Relaxed structures from a DFT study of interstitial H in amorphous InGaZnO4 of low density (4.75 g/cm³)

They can include metastable forms and reference structures, such as a clean host or a free molecule. Learned potentials proposed many of the starting structures, and made any amorphous part.

A periodic cell (Ga24HIn24O96Zn24, charge -1), relaxed in HSE06:
169
Lattice="13.7055 0 0 0 13.7055 0 0 0 13.7055" pbc="T T T"
Zn 12.046 11.425 0.001
O 2.158 12.666 0.001
In 6.954 1.466 0.059
O 7.519 8.22 0.171
Zn 1.042 10.871 0.243
O 13.107 1.008 0.336
Ga 7.649 6.396 0.36
Ga 3.161 8.268 0.381
O 10.269 11.567 0.653
Ga 10.385 7.509 0.809
O 4.886 7.976 0.788
In 3.963 11.392 0.813
O 8.591 0.536 0.901
O 11.808 6.318 0.929
Zn 3.731 2.029 1.01
O 6.326 5.244 0.95
O 5.874 10.632 1.033
In 10.4 4.44 1.112
In 0.098 6.853 1.115
O 2.465 9.897 1.124
O 9.205 6.135 1.244
O 5.564 2.309 1.267
O 2.19 7.026 1.267
In 1.009 0.11 1.368
O 13.459 12.009 1.363
Ga 6.44 8.935 1.584
Zn 12.276 1.939 1.745
O 8.816 3.176 1.958
Zn 5.088 6.432 1.983
O 2.256 1.632 2.082
Zn 6.757 3.697 2.073
O 10.589 8.735 2.086
O 11.914 3.716 2.24
O 13.474 8.609 2.244
In 9.708 10.617 2.322
Ga 9.188 1.42 2.469
O 7.848 9.775 2.587
O 3.811 12.193 2.703
O 10.919 0.939 2.788
O 0.676 5.66 2.779
Zn 1.551 9.091 2.874
O 3.935 5.341 3.046
Ga 2.39 6.293 3.039
O 6.17 7.696 3.05
Ga 11.997 8.775 3.33
In 13.193 11.817 3.43
O 1.157 13.324 3.466
O 13.358 1.879 3.578
In 13.425 4.093 3.649
O 11.522 10.603 3.635
Ga 2.38 11.965 3.837
O 6.607 3.903 3.943
O 2.569 7.887 3.933
O 1.141 10.661 3.91
O 8.986 11.683 4.034
In 1.76 1.583 4.1
O 8.424 1.29 4.156
Ga 7.636 10.367 4.291
Zn 4.969 12.548 4.262
Ga 11.901 1.042 4.403
O 1.498 3.575 4.628
Zn 5.05 4.791 4.558
In 8.353 3.393 4.77
O 12.22 12.996 4.815
O 5.678 0.518 4.888
Ga 6.087 7.85 4.876
O 11.853 8.029 4.928
O 6.496 11.625 4.983
Zn 10.627 11.913 5.034
O 12.463 4.934 5.241
O 3.256 12.39 5.343
In 7.689 13.382 5.263
O 7.429 9.013 5.482
O 4.771 8.906 5.632
In 10.79 3.957 5.816
O 5.905 6.241 5.781
O 2.922 1.769 5.907
O 11.423 1.881 5.946
In 12.991 6.804 5.975
In 2.836 8.328 6.025
O 3.874 4.561 6.102
Ga 2.356 3.589 6.241
O 1.285 6.94 6.213
Ga 4.696 1.18 6.26
O 9.673 12.833 6.438
Zn 6.057 10.025 6.671
O 8.064 3.566 7.039
Ga 3.062 11.638 6.994
O 5.712 2.452 7.108
H 7.304 4.148 7.133
Ga 4.697 5.872 7.126
O 2.087 10.006 7.059
Zn 10.752 0.583 7.266
O 7.214 13.525 7.375
O 4.725 11.158 7.524
O 4.381 0.047 7.7
O 1.446 4.099 7.741
O 10.735 4.812 7.738
O 3.482 7.073 7.724
Zn 7.493 1.676 7.943
Zn 8.688 12.143 7.932
O 13.119 6.517 8.052
O 7.209 10.871 8.093
Ga 5.84 12.462 8.138
In 1.541 6.182 8.159
O 1.906 12.428 8.245
O 9.471 1.604 8.359
Zn 9.461 3.616 8.499
Ga 5.262 3.138 8.723
O 5.19 4.985 8.705
In 2.715 0.647 8.776
O 0.781 1.325 8.862
Zn 0.28 3.13 8.97
Ga 11.892 5.558 8.979
In 1.515 10.455 9.036
O 11.604 13.492 9.006
O 3.746 2.435 9.472
Zn 13.585 13.449 9.488
O 6.725 2.45 9.695
Zn 7.822 10.254 9.843
O 9.193 11.752 9.764
O 12.624 4.111 9.889
O 13.356 11.419 9.883
Zn 10.242 0.953 10.025
O 3.309 10.564 10.038
O 5.916 12.679 9.981
In 11.188 11.74 10.106
O 2.146 6.073 10.154
O 0.716 8.876 10.202
O 8.67 8.505 10.348
O 9.435 3.602 10.387
In 4.144 5.722 10.397
O 11.268 6.629 10.388
O 11.406 9.701 10.672
O 3.193 0.071 10.802
O 5.2 7.407 10.835
Zn 4.185 12.12 10.787
Ga 10.356 8.196 10.892
Ga 8.029 2.67 11.007
Ga 13.209 9.899 11.064
O 8.555 0.808 11.234
Zn 11.234 3.456 11.176
In 4.313 9.269 11.214
Ga 7.002 13.466 11.175
O 6.447 9.789 11.28
O 11.414 1.585 11.432
In 4.288 2.067 11.439
Zn 1.388 7.396 11.383
O 0.392 0.08 11.528
In 7.132 7.838 11.603
O 4.648 4.148 11.679
Ga 2.072 0.171 12.248
O 5.796 0.796 12.187
O 11.345 12.709 12.194
Ga 12.537 0.538 12.34
O 7.505 5.961 12.275
O 2.821 8.35 12.321
In 11.921 6.133 12.372
O 4.43 11.187 12.504
O 7.62 12.319 12.491
O 7.489 3.116 12.678
Zn 6.186 4.573 12.701
O 0.105 6.796 12.704
O 10.512 7.756 12.701
O 13.342 10.325 12.816
O 11.123 4.322 12.876
Zn 6.411 10.886 12.904
O 2.911 1.684 12.963
In 9.432 12.986 13.116
